Relaxed crystal structures

SnWO4 (P2/c), relaxed in r2SCAN:
{"group": "P2/c", "cell": {"a": 4.993, "b": 7.529, "c": 5.013, "beta": 84.58}, "sites": [["Sn", "2f", 0.5, 0.7174, 0.25], ["W", "2e", 0, 0.1405, 0.25], ["O", "4g", 0.2123, 0.0831, 0.9188], ["O", "4g", 0.2326, 0.2871, 0.3721]]}
